Relaxed structures from a DFT study of an adlayer of atomic Si on Si-terminated ZrSi2(021) (axes c < a < b)

They can include metastable forms and reference structures, such as a clean host or a free molecule. Learned potentials proposed many of the starting structures, and made any amorphous part.

A slab (Si46Zr18), relaxed in rev-vdW-DF2 with the first 30 atoms held:
64
Lattice="9.9472 0 0 -3.7619 9.2084 0 0 0 25" pbc="T T F"
Si 2.498 0.55 6
Si 4.559 3.619 6
Si 6.621 6.689 6
Si 7.399 1.712 6.352
Si -0.487 4.781 6.352
Si 1.575 7.851 6.352
Zr 9.669 0.187 7.045
Zr 1.783 3.256 7.045
Zr 3.845 6.326 7.045
Zr 4.782 1.242 7.301
Zr 6.844 4.311 7.301
Zr -1.041 7.381 7.301
Si -0.833 2.787 7.994
Si 1.229 5.856 7.994
Si 3.291 8.926 7.994
Si 2.007 0.879 8.345
Si 4.068 3.949 8.345
Si 6.13 7.018 8.345
Si 5.917 2.707 9.291
Si -1.969 5.777 9.291
Si 0.093 8.846 9.291
Si 8.756 0.8 9.642
Si 0.871 3.869 9.642
Si 2.932 6.939 9.642
Zr 3.141 2.345 10.335
Zr 5.202 5.414 10.335
Zr -2.683 8.484 10.335
Zr 6.14 0.33 10.591
Zr 8.202 3.4 10.591
Zr 0.316 6.469 10.591
Si 0.516 1.896 11.265
Si 2.569 4.952 11.264
Si 4.62 8.024 11.269
Si 5.43 3.005 11.639
Si -2.425 6.11 11.615
Si -0.377 9.182 11.657
Si 7.238 1.831 12.641
Si -0.609 4.852 12.567
Si 1.403 7.966 12.64
Si 2.239 2.956 12.933
Si 4.261 6.04 12.902
Si -3.618 9.101 12.901
Zr 6.603 4.518 13.533
Zr -1.327 7.531 13.597
Zr 4.521 1.42 13.698
Zr -0.384 2.468 13.864
Zr 1.65 5.562 13.859
Zr 3.714 8.619 13.902
Si 1.869 0.964 14.333
Si 5.943 7.132 14.297
Si 3.965 4.052 14.438
Si -1.014 5.131 14.929
Si 6.932 2.067 15.097
Si 0.933 8.224 15.101
Si 5.955 3.999 16.133
Si 7.087 6.206 16.207
Si 2.604 7.2 16.333
Si 3.085 0.666 16.449
Si 8.526 0.925 16.361
Si 0.77 1.743 16.37
Si 0.389 4.054 16.358
Si 2.537 4.868 16.386
Si 4.866 7.793 16.432
Si 3.909 2.977 16.703

A slab (Si48Zr18), relaxed in rev-vdW-DF2 with the first 30 atoms held:
66
Lattice="9.9472 0 0 -3.7619 9.2084 0 0 0 25" pbc="T T F"
Si 2.498 0.55 6
Si 4.559 3.619 6
Si 6.621 6.689 6
Si 7.399 1.712 6.352
Si -0.487 4.781 6.352
Si 1.575 7.851 6.352
Zr 9.669 0.187 7.045
Zr 1.783 3.256 7.045
Zr 3.845 6.326 7.045
Zr 4.782 1.242 7.301
Zr 6.844 4.311 7.301
Zr -1.041 7.381 7.301
Si -0.833 2.787 7.994
Si 1.229 5.856 7.994
Si 3.291 8.926 7.994
Si 2.007 0.879 8.345
Si 4.068 3.949 8.345
Si 6.13 7.018 8.345
Si 5.917 2.707 9.291
Si -1.969 5.777 9.291
Si 0.093 8.846 9.291
Si 8.756 0.8 9.642
Si 0.871 3.869 9.642
Si 2.932 6.939 9.642
Zr 3.141 2.345 10.335
Zr 5.202 5.414 10.335
Zr -2.683 8.484 10.335
Zr 6.14 0.33 10.591
Zr 8.202 3.4 10.591
Zr 0.316 6.469 10.591
Si 0.502 1.879 11.265
Si 2.574 4.963 11.265
Si 4.627 8.028 11.288
Si 5.463 3.025 11.617
Si -2.421 6.08 11.62
Si -0.372 9.146 11.617
Si 7.296 1.749 12.593
Si -0.61 4.865 12.642
Si 1.502 7.931 12.593
Si 2.163 3.001 12.892
Si 4.289 6.052 12.904
Si -3.619 9.088 12.903
Zr 4.445 1.469 13.564
Zr 6.599 4.484 13.611
Zr -1.294 7.542 13.61
Zr -0.405 2.454 13.896
Zr 1.698 5.587 13.896
Zr 3.759 8.611 14.022
Si 1.866 0.941 14.352
Si 3.958 4.056 14.352
Si 6.061 7.065 14.363
Si 6.719 2.064 14.943
Si 0.994 8.348 14.941
Si -0.827 5.011 15.096
Si 3.231 2.284 16.137
Si 5.524 5.086 16.222
Si -2.257 8.309 16.223
Si 8.514 1.301 16.371
Si 2.387 6.979 16.364
Si 5.177 0.977 16.483
Si 7.575 3.776 16.473
Si -0.266 6.909 16.471
Si 1.013 1.442 16.552
Si 3.17 4.657 16.552
Si 5.529 7.422 16.666
Si 3.686 8.665 17.594

A slab (Si48Zr18), relaxed in rev-vdW-DF2 with the first 30 atoms held:
66
Lattice="9.9472 0 0 -3.7619 9.2084 0 0 0 25" pbc="T T F"
Si 2.498 0.55 6
Si 4.559 3.619 6
Si 6.621 6.689 6
Si 7.399 1.712 6.352
Si -0.487 4.781 6.352
Si 1.575 7.851 6.352
Zr 9.669 0.187 7.045
Zr 1.783 3.256 7.045
Zr 3.845 6.326 7.045
Zr 4.782 1.242 7.301
Zr 6.844 4.311 7.301
Zr -1.041 7.381 7.301
Si -0.833 2.787 7.994
Si 1.229 5.856 7.994
Si 3.291 8.926 7.994
Si 2.007 0.879 8.345
Si 4.068 3.949 8.345
Si 6.13 7.018 8.345
Si 5.917 2.707 9.291
Si -1.969 5.777 9.291
Si 0.093 8.846 9.291
Si 8.756 0.8 9.642
Si 0.871 3.869 9.642
Si 2.932 6.939 9.642
Zr 3.141 2.345 10.335
Zr 5.202 5.414 10.335
Zr -2.683 8.484 10.335
Zr 6.14 0.33 10.591
Zr 8.202 3.4 10.591
Zr 0.316 6.469 10.591
Si 0.5 1.889 11.271
Si 2.57 4.958 11.265
Si 4.626 8.024 11.26
Si 5.456 3.011 11.633
Si -2.427 6.086 11.621
Si -0.367 9.154 11.629
Si 7.258 1.792 12.648
Si 1.469 7.928 12.593
Si -0.637 4.897 12.678
Si 2.164 2.994 12.888
Si 4.283 6.033 12.877
Si -3.631 9.113 12.876
Zr 4.465 1.422 13.64
Zr 6.6 4.49 13.618
Zr -1.314 7.571 13.622
Zr -0.403 2.468 13.902
Zr 1.704 5.577 13.869
Zr 3.763 8.614 13.897
Si 1.853 0.945 14.335
Si 3.971 4.038 14.344
Si 6.023 7.077 14.369
Si 0.988 8.252 15.031
Si 6.769 2.02 15.127
Si -0.834 5.072 15.167
Si 3.094 2.312 16.245
Si 5.481 5.238 16.164
Si 2.711 7.085 16.208
Si -2.554 8.398 16.174
Si 0.813 1.56 16.405
Si 8.371 0.909 16.518
Si 5.016 1.033 16.544
Si 7.463 3.922 16.488
Si 3.14 4.711 16.478
Si -0.666 7.092 16.476
Si 5.03 7.69 16.454
Si 1.161 8.104 17.763

A slab (Si48Zr18), relaxed in rev-vdW-DF2 with the first 30 atoms held:
66
Lattice="9.9472 0 0 -3.7619 9.2084 0 0 0 25" pbc="T T F"
Si 2.498 0.55 6
Si 4.559 3.619 6
Si 6.621 6.689 6
Si 7.399 1.712 6.352
Si -0.487 4.781 6.352
Si 1.575 7.851 6.352
Zr 9.669 0.187 7.045
Zr 1.783 3.256 7.045
Zr 3.845 6.326 7.045
Zr 4.782 1.242 7.301
Zr 6.844 4.311 7.301
Zr -1.041 7.381 7.301
Si -0.833 2.787 7.994
Si 1.229 5.856 7.994
Si 3.291 8.926 7.994
Si 2.007 0.879 8.345
Si 4.068 3.949 8.345
Si 6.13 7.018 8.345
Si 5.917 2.707 9.291
Si -1.969 5.777 9.291
Si 0.093 8.846 9.291
Si 8.756 0.8 9.642
Si 0.871 3.869 9.642
Si 2.932 6.939 9.642
Zr 3.141 2.345 10.335
Zr 5.202 5.414 10.335
Zr -2.683 8.484 10.335
Zr 6.14 0.33 10.591
Zr 8.202 3.4 10.591
Zr 0.316 6.469 10.591
Si 0.521 1.877 11.253
Si 2.564 4.949 11.287
Si 4.636 8.033 11.287
Si 5.451 3.022 11.643
Si -2.436 6.089 11.643
Si -0.367 9.155 11.634
Si 7.278 1.796 12.583
Si -0.61 4.861 12.583
Si 1.411 7.961 12.714
Si 2.208 2.96 12.874
Si 4.225 6.071 12.901
Si -3.605 9.114 12.874
Zr 4.521 1.407 13.639
Zr -1.293 7.561 13.639
Zr 6.527 4.525 13.684
Zr -0.374 2.478 13.81
Zr 1.642 5.52 13.894
Zr 3.758 8.67 13.893
Si 3.912 4.001 14.408
Si 6.022 7.143 14.408
Si 1.857 0.98 14.616
Si 6.862 2.154 15.045
Si -1.099 5.111 15.045
Si 1.205 8.099 15.261
Si 8.777 1.221 16.149
Si 0.489 3.691 16.149
Si 3.236 2.206 16.163
Si 5.126 5.466 16.239
Si -2.518 8.448 16.163
Si 5.175 0.976 16.454
Si 2.798 4.578 16.452
Si -0.646 7.118 16.454
Si 5.068 7.957 16.452
Si 7.016 4.196 16.672
Si 7.028 1.977 17.696
Si -0.872 5.024 17.696

A slab (Si48Zr18), relaxed in rev-vdW-DF2 with the first 30 atoms held:
66
Lattice="9.9472 0 0 -3.7619 9.2084 0 0 0 25" pbc="T T F"
Si 2.498 0.55 6
Si 4.559 3.619 6
Si 6.621 6.689 6
Si 7.399 1.712 6.352
Si -0.487 4.781 6.352
Si 1.575 7.851 6.352
Zr 9.669 0.187 7.045
Zr 1.783 3.256 7.045
Zr 3.845 6.326 7.045
Zr 4.782 1.242 7.301
Zr 6.844 4.311 7.301
Zr -1.041 7.381 7.301
Si -0.833 2.787 7.994
Si 1.229 5.856 7.994
Si 3.291 8.926 7.994
Si 2.007 0.879 8.345
Si 4.068 3.949 8.345
Si 6.13 7.018 8.345
Si 5.917 2.707 9.291
Si -1.969 5.777 9.291
Si 0.093 8.846 9.291
Si 8.756 0.8 9.642
Si 0.871 3.869 9.642
Si 2.932 6.939 9.642
Zr 3.141 2.345 10.335
Zr 5.202 5.414 10.335
Zr -2.683 8.484 10.335
Zr 6.14 0.33 10.591
Zr 8.202 3.4 10.591
Zr 0.316 6.469 10.591
Si 0.505 1.879 11.268
Si 2.572 4.953 11.277
Si 4.637 8.028 11.264
Si 5.446 3.01 11.643
Si -2.432 6.082 11.635
Si -0.363 9.163 11.642
Si 7.287 1.789 12.587
Si -0.628 4.851 12.625
Si 1.463 7.931 12.613
Si 2.206 2.958 12.91
Si 4.297 6.06 12.899
Si -3.593 9.105 12.907
Zr 6.577 4.46 13.629
Zr -1.306 7.546 13.6
Zr 4.522 1.441 13.677
Zr -0.364 2.484 13.875
Zr 1.686 5.557 13.893
Zr 3.756 8.627 13.872
Si 1.905 0.929 14.41
Si 3.958 4.055 14.368
Si 6.03 7.08 14.426
Si 6.846 2.025 15.037
Si 0.978 8.218 14.986
Si -0.992 5.24 15.079
Si 3.303 2.357 16.202
Si 5.369 5.298 16.186
Si 2.709 7.165 16.246
Si 8.653 0.898 16.281
Si 0.635 4.067 16.271
Si 0.909 1.743 16.4
Si 7.321 4.055 16.395
Si 2.917 4.782 16.43
Si 4.977 7.75 16.465
Si 5.179 1.134 16.759
Si 0.784 8.119 17.38
Si 7.173 2.087 17.789

A slab (Si50Zr18), relaxed in rev-vdW-DF2 with the first 30 atoms held:
68
Lattice="9.9472 0 0 -3.7619 9.2084 0 0 0 25" pbc="T T F"
Si 2.498 0.55 6
Si 4.559 3.619 6
Si 6.621 6.689 6
Si 7.399 1.712 6.352
Si -0.487 4.781 6.352
Si 1.575 7.851 6.352
Zr 9.669 0.187 7.045
Zr 1.783 3.256 7.045
Zr 3.845 6.326 7.045
Zr 4.782 1.242 7.301
Zr 6.844 4.311 7.301
Zr -1.041 7.381 7.301
Si -0.833 2.787 7.994
Si 1.229 5.856 7.994
Si 3.291 8.926 7.994
Si 2.007 0.879 8.345
Si 4.068 3.949 8.345
Si 6.13 7.018 8.345
Si 5.917 2.707 9.291
Si -1.969 5.777 9.291
Si 0.093 8.846 9.291
Si 8.756 0.8 9.642
Si 0.871 3.869 9.642
Si 2.932 6.939 9.642
Zr 3.141 2.345 10.335
Zr 5.202 5.414 10.335
Zr -2.683 8.484 10.335
Zr 6.14 0.33 10.591
Zr 8.202 3.4 10.591
Zr 0.316 6.469 10.591
Si 0.507 1.882 11.272
Si 2.57 4.956 11.271
Si 4.635 8.027 11.272
Si 5.466 3.01 11.648
Si -2.432 6.08 11.645
Si -0.363 9.16 11.645
Si 7.306 1.774 12.588
Si -0.599 4.861 12.595
Si 1.459 7.924 12.595
Si 2.205 2.952 12.907
Si 4.287 6.051 12.907
Si -3.596 9.097 12.928
Zr -1.298 7.553 13.638
Zr 4.539 1.416 13.678
Zr 6.591 4.471 13.678
Zr -0.376 2.494 13.883
Zr 1.686 5.549 13.876
Zr 3.735 8.614 13.883
Si 1.91 0.974 14.439
Si 3.943 4.033 14.389
Si 6.006 7.072 14.439
Si 6.861 2.073 15.044
Si -1.067 5.131 15.027
Si 1.032 8.256 15.027
Si 8.622 0.89 16.209
Si 3.279 2.328 16.207
Si 0.62 4.006 16.241
Si 5.27 5.292 16.207
Si 2.711 7.119 16.241
Si -0.899 7.285 16.349
Si 2.869 4.754 16.436
Si 0.903 1.676 16.492
Si 4.975 7.738 16.492
Si 5.097 1.035 16.681
Si 7.155 4.098 16.68
Si 7.054 1.943 17.739
Si -0.93 5.222 17.702
Si 0.999 8.095 17.702

A slab (Si50Zr18), relaxed in rev-vdW-DF2 with the first 30 atoms held:
68
Lattice="9.9472 0 0 -3.7619 9.2084 0 0 0 25" pbc="T T F"
Si 2.498 0.55 6
Si 4.559 3.619 6
Si 6.621 6.689 6
Si 7.399 1.712 6.352
Si -0.487 4.781 6.352
Si 1.575 7.851 6.352
Zr 9.669 0.187 7.045
Zr 1.783 3.256 7.045
Zr 3.845 6.326 7.045
Zr 4.782 1.242 7.301
Zr 6.844 4.311 7.301
Zr -1.041 7.381 7.301
Si -0.833 2.787 7.994
Si 1.229 5.856 7.994
Si 3.291 8.926 7.994
Si 2.007 0.879 8.345
Si 4.068 3.949 8.345
Si 6.13 7.018 8.345
Si 5.917 2.707 9.291
Si -1.969 5.777 9.291
Si 0.093 8.846 9.291
Si 8.756 0.8 9.642
Si 0.871 3.869 9.642
Si 2.932 6.939 9.642
Zr 3.141 2.345 10.335
Zr 5.202 5.414 10.335
Zr -2.683 8.484 10.335
Zr 6.14 0.33 10.591
Zr 8.202 3.4 10.591
Zr 0.316 6.469 10.591
Si 0.506 1.887 11.273
Si 2.568 4.957 11.273
Si 4.634 8.024 11.271
Si 5.456 3.014 11.644
Si -2.42 6.08 11.639
Si -0.365 9.156 11.644
Si 7.283 1.796 12.597
Si 1.454 7.926 12.597
Si -0.626 4.875 12.666
Si 2.201 2.976 12.885
Si 4.263 6.047 12.883
Si -3.624 9.115 12.883
Zr 4.503 1.43 13.699
Zr 6.561 4.495 13.653
Zr -1.318 7.573 13.653
Zr -0.367 2.487 13.876
Zr 1.683 5.538 13.876
Zr 3.732 8.629 13.869
Si 1.882 0.953 14.395
Si 3.953 4.036 14.395
Si 6.008 7.1 14.411
Si 6.792 2.101 15.042
Si 0.985 8.265 15.042
Si -1.109 5.199 15.27
Si 8.494 0.97 16.209
Si 3.207 2.301 16.214
Si 5.276 5.356 16.22
Si 2.676 7.117 16.209
Si -2.601 8.438 16.22
Si 0.629 4.032 16.276
Si 0.822 1.674 16.438
Si 2.885 4.745 16.437
Si 4.95 7.811 16.448
Si 7.129 4.083 16.551
Si -0.722 7.203 16.551
Si 5.053 1.06 16.697
Si 7.001 2.031 17.809
Si 1.128 8.098 17.809

A slab (Si50Zr18), relaxed in rev-vdW-DF2 with the first 30 atoms held:
68
Lattice="9.9472 0 0 -3.7619 9.2084 0 0 0 25" pbc="T T F"
Si 2.498 0.55 6
Si 4.559 3.619 6
Si 6.621 6.689 6
Si 7.399 1.712 6.352
Si -0.487 4.781 6.352
Si 1.575 7.851 6.352
Zr 9.669 0.187 7.045
Zr 1.783 3.256 7.045
Zr 3.845 6.326 7.045
Zr 4.782 1.242 7.301
Zr 6.844 4.311 7.301
Zr -1.041 7.381 7.301
Si -0.833 2.787 7.994
Si 1.229 5.856 7.994
Si 3.291 8.926 7.994
Si 2.007 0.879 8.345
Si 4.068 3.949 8.345
Si 6.13 7.018 8.345
Si 5.917 2.707 9.291
Si -1.969 5.777 9.291
Si 0.093 8.846 9.291
Si 8.756 0.8 9.642
Si 0.871 3.869 9.642
Si 2.932 6.939 9.642
Zr 3.141 2.345 10.335
Zr 5.202 5.414 10.335
Zr -2.683 8.484 10.335
Zr 6.14 0.33 10.591
Zr 8.202 3.4 10.591
Zr 0.316 6.469 10.591
Si 0.514 1.882 11.278
Si 2.565 4.944 11.281
Si 4.64 8.033 11.281
Si 5.455 3.019 11.652
Si -2.432 6.086 11.652
Si -0.371 9.158 11.656
Si 7.28 1.805 12.603
Si -0.617 4.857 12.603
Si 1.454 7.932 12.609
Si 2.202 2.963 12.898
Si 4.257 6.05 12.903
Si -3.61 9.119 12.898
Zr 4.519 1.415 13.676
Zr 6.556 4.505 13.693
Zr -1.301 7.559 13.676
Zr -0.379 2.482 13.853
Zr 1.657 5.546 13.884
Zr 3.739 8.647 13.884
Si 3.923 4.017 14.445
Si 6.012 7.127 14.445
Si 1.86 0.978 14.574
Si 6.834 2.092 15.054
Si -1.053 5.16 15.054
Si 0.985 8.247 15.052
Si 8.707 1.116 16.151
Si 3.117 2.246 16.215
Si 0.56 3.796 16.151
Si 2.674 7.113 16.177
Si -2.6 8.543 16.215
Si 5.204 5.414 16.281
Si 2.794 4.714 16.435
Si 4.941 7.909 16.435
Si 5.033 1.09 16.648
Si 7.077 4.155 16.644
Si -0.805 7.206 16.648
Si 7.013 2.007 17.695
Si -0.905 5.026 17.694
Si 1.118 8.158 17.732

A slab (Si50Zr18), relaxed in rev-vdW-DF2 with the first 30 atoms held:
68
Lattice="9.9472 0 0 -3.7619 9.2084 0 0 0 25" pbc="T T F"
Si 2.498 0.55 6
Si 4.559 3.619 6
Si 6.621 6.689 6
Si 7.399 1.712 6.352
Si -0.487 4.781 6.352
Si 1.575 7.851 6.352
Zr 9.669 0.187 7.045
Zr 1.783 3.256 7.045
Zr 3.845 6.326 7.045
Zr 4.782 1.242 7.301
Zr 6.844 4.311 7.301
Zr -1.041 7.381 7.301
Si -0.833 2.787 7.994
Si 1.229 5.856 7.994
Si 3.291 8.926 7.994
Si 2.007 0.879 8.345
Si 4.068 3.949 8.345
Si 6.13 7.018 8.345
Si 5.917 2.707 9.291
Si -1.969 5.777 9.291
Si 0.093 8.846 9.291
Si 8.756 0.8 9.642
Si 0.871 3.869 9.642
Si 2.932 6.939 9.642
Zr 3.141 2.345 10.335
Zr 5.202 5.414 10.335
Zr -2.683 8.484 10.335
Zr 6.14 0.33 10.591
Zr 8.202 3.4 10.591
Zr 0.316 6.469 10.591
Si 0.508 1.885 11.266
Si 2.574 4.959 11.271
Si 4.63 8.02 11.271
Si 5.459 3.027 11.638
Si -2.437 6.079 11.637
Si -0.367 9.156 11.626
Si 7.288 1.788 12.583
Si -0.598 4.854 12.582
Si 1.443 7.94 12.636
Si 4.282 6.032 12.936
Si 2.219 2.94 12.956
Si -3.583 9.112 12.955
Zr 4.541 1.399 13.598
Zr -1.278 7.545 13.597
Zr 6.588 4.483 13.672
Zr -0.403 2.497 13.868
Zr 1.684 5.546 13.876
Zr 3.75 8.622 13.876
Si 3.952 4.007 14.437
Si 6.033 7.104 14.437
Si 1.902 0.949 14.452
Si 6.801 2.072 15.019
Si -1.046 5.197 15.018
Si 0.968 8.256 15.054
Si 8.488 0.909 16.247
Si 0.669 4.078 16.247
Si 5.321 5.336 16.198
Si 2.716 7.083 16.186
Si 4.542 1.203 16.45
Si 0.761 1.717 16.43
Si -1.103 7.62 16.447
Si 2.935 4.748 16.471
Si 4.96 7.766 16.47
Si 7.17 4.095 16.693
Si 6.674 1.902 17.604
Si -0.935 5.383 17.602
Si 1.054 8.196 17.578
Si 2.519 0.536 17.742

A slab (Si51Zr18), relaxed in rev-vdW-DF2 with the first 30 atoms held:
69
Lattice="9.9472 0 0 -3.7619 9.2084 0 0 0 25" pbc="T T F"
Si 2.498 0.55 6
Si 4.559 3.619 6
Si 6.621 6.689 6
Si 7.399 1.712 6.352
Si -0.487 4.781 6.352
Si 1.575 7.851 6.352
Zr 9.669 0.187 7.045
Zr 1.783 3.256 7.045
Zr 3.845 6.326 7.045
Zr 4.782 1.242 7.301
Zr 6.844 4.311 7.301
Zr -1.041 7.381 7.301
Si -0.833 2.787 7.994
Si 1.229 5.856 7.994
Si 3.291 8.926 7.994
Si 2.007 0.879 8.345
Si 4.068 3.949 8.345
Si 6.13 7.018 8.345
Si 5.917 2.707 9.291
Si -1.969 5.777 9.291
Si 0.093 8.846 9.291
Si 8.756 0.8 9.642
Si 0.871 3.869 9.642
Si 2.932 6.939 9.642
Zr 3.141 2.345 10.335
Zr 5.202 5.414 10.335
Zr -2.683 8.484 10.335
Zr 6.14 0.33 10.591
Zr 8.202 3.4 10.591
Zr 0.316 6.469 10.591
Si 0.511 1.884 11.275
Si 2.573 4.953 11.275
Si 4.635 8.023 11.275
Si 5.46 3.014 11.653
Si -2.425 6.083 11.653
Si -0.363 9.153 11.653
Si 7.288 1.787 12.592
Si -0.597 4.856 12.591
Si 1.465 7.925 12.591
Si 2.207 2.972 12.89
Si 4.269 6.042 12.89
Si -3.616 9.111 12.89
Zr 4.523 1.416 13.687
Zr 6.584 4.486 13.686
Zr -1.301 7.555 13.686
Zr -0.385 2.486 13.875
Zr 1.677 5.555 13.875
Zr 3.739 8.625 13.875
Si 1.886 0.96 14.43
Si 3.947 4.03 14.429
Si 6.009 7.1 14.429
Si 6.818 2.102 15.035
Si -1.068 5.171 15.035
Si 0.995 8.241 15.034
Si 8.488 0.98 16.238
Si 3.211 2.297 16.225
Si 0.604 4.05 16.236
Si 5.274 5.367 16.223
Si 2.666 7.119 16.235
Si -2.612 8.436 16.225
Si 0.814 1.68 16.465
Si 2.878 4.749 16.465
Si 4.94 7.818 16.465
Si 5.052 1.061 16.666
Si 7.113 4.13 16.666
Si -0.771 7.2 16.666
Si 6.938 2.021 17.801
Si -0.947 5.09 17.799
Si 1.116 8.159 17.8

A slab (Si51Zr18), relaxed in rev-vdW-DF2 with the first 30 atoms held:
69
Lattice="9.9472 0 0 -3.7619 9.2084 0 0 0 25" pbc="T T F"
Si 2.498 0.55 6
Si 4.559 3.619 6
Si 6.621 6.689 6
Si 7.399 1.712 6.352
Si -0.487 4.781 6.352
Si 1.575 7.851 6.352
Zr 9.669 0.187 7.045
Zr 1.783 3.256 7.045
Zr 3.845 6.326 7.045
Zr 4.782 1.242 7.301
Zr 6.844 4.311 7.301
Zr -1.041 7.381 7.301
Si -0.833 2.787 7.994
Si 1.229 5.856 7.994
Si 3.291 8.926 7.994
Si 2.007 0.879 8.345
Si 4.068 3.949 8.345
Si 6.13 7.018 8.345
Si 5.917 2.707 9.291
Si -1.969 5.777 9.291
Si 0.093 8.846 9.291
Si 8.756 0.8 9.642
Si 0.871 3.869 9.642
Si 2.932 6.939 9.642
Zr 3.141 2.345 10.335
Zr 5.202 5.414 10.335
Zr -2.683 8.484 10.335
Zr 6.14 0.33 10.591
Zr 8.202 3.4 10.591
Zr 0.316 6.469 10.591
Si 0.505 1.884 11.265
Si 2.591 4.974 11.291
Si 4.614 8.014 11.266
Si -2.429 6.047 11.624
Si -0.385 9.144 11.62
Si 5.453 3.029 11.65
Si 7.269 1.813 12.637
Si -0.539 4.837 12.574
Si 1.445 7.932 12.604
Si 2.241 2.972 12.932
Si 4.33 6.101 12.948
Si -3.648 9.083 12.89
Zr -1.329 7.474 13.539
Zr 4.489 1.392 13.602
Zr 6.615 4.496 13.656
Zr -0.362 2.486 13.86
Zr 1.725 5.565 13.937
Zr 3.694 8.664 13.955
Si 1.858 0.911 14.246
Si 4.002 4.04 14.361
Si 6.029 7.163 14.575
Si -0.943 5.119 14.985
Si 0.814 8.208 14.992
Si 6.74 1.946 15.084
Si 0.827 3.993 16.213
Si 0.857 1.58 16.348
Si 5.561 5.461 16.288
Si 3.13 0.766 16.391
Si 4.394 2.619 16.391
Si -1.417 7.086 16.384
Si 5.64 8.882 16.407
Si 7.296 3.834 16.515
Si 3.193 4.821 16.506
Si 2.359 7.269 16.46
Si 7.192 0.167 16.73
Si -0.866 5.012 17.59
Si 6.568 7.106 17.734
Si 0.294 8.144 17.669
Si 6.228 2.11 17.859

A slab (Si52Zr18), relaxed in rev-vdW-DF2 with the first 30 atoms held:
70
Lattice="9.9472 0 0 -3.7619 9.2084 0 0 0 25" pbc="T T F"
Si 2.498 0.55 6
Si 4.559 3.619 6
Si 6.621 6.689 6
Si 7.399 1.712 6.352
Si -0.487 4.781 6.352
Si 1.575 7.851 6.352
Zr 9.669 0.187 7.045
Zr 1.783 3.256 7.045
Zr 3.845 6.326 7.045
Zr 4.782 1.242 7.301
Zr 6.844 4.311 7.301
Zr -1.041 7.381 7.301
Si -0.833 2.787 7.994
Si 1.229 5.856 7.994
Si 3.291 8.926 7.994
Si 2.007 0.879 8.345
Si 4.068 3.949 8.345
Si 6.13 7.018 8.345
Si 5.917 2.707 9.291
Si -1.969 5.777 9.291
Si 0.093 8.846 9.291
Si 8.756 0.8 9.642
Si 0.871 3.869 9.642
Si 2.932 6.939 9.642
Zr 3.141 2.345 10.335
Zr 5.202 5.414 10.335
Zr -2.683 8.484 10.335
Zr 6.14 0.33 10.591
Zr 8.202 3.4 10.591
Zr 0.316 6.469 10.591
Si 0.504 1.873 11.264
Si 2.564 4.96 11.254
Si 4.643 8.034 11.264
Si 5.458 3.017 11.648
Si -2.437 6.094 11.653
Si -0.378 9.159 11.652
Si 7.337 1.753 12.501
Si -0.624 4.863 12.602
Si 1.447 7.947 12.601
Si 2.187 2.948 12.889
Si 4.283 6.068 12.889
Si -3.615 9.109 12.905
Zr 4.535 1.432 13.669
Zr 6.576 4.469 13.674
Zr -1.289 7.548 13.695
Zr -0.37 2.489 13.885
Zr 1.653 5.572 13.866
Zr 3.742 8.608 13.884
Si 3.885 4.071 14.214
Si 1.9 0.966 14.49
Si 6.009 7.084 14.49
Si 7.022 1.964 14.81
Si 1.057 8.268 15.048
Si -1.069 5.106 15.052
Si 5.385 3.054 16.012
Si 0.721 4.107 16.234
Si 2.653 6.983 16.234
Si -2.639 8.452 16.278
Si 8.451 1 16.352
Si 3.24 2.052 16.427
Si 3.015 4.651 16.362
Si 5.5 5.424 16.422
Si 0.769 1.718 16.509
Si -0.765 7.199 16.46
Si 4.884 7.841 16.511
Si 4.891 0.553 17.13
Si 7.505 4.452 17.122
Si 6.851 2.069 17.826
Si -0.34 5.373 18.012
Si 1.086 7.471 18.02
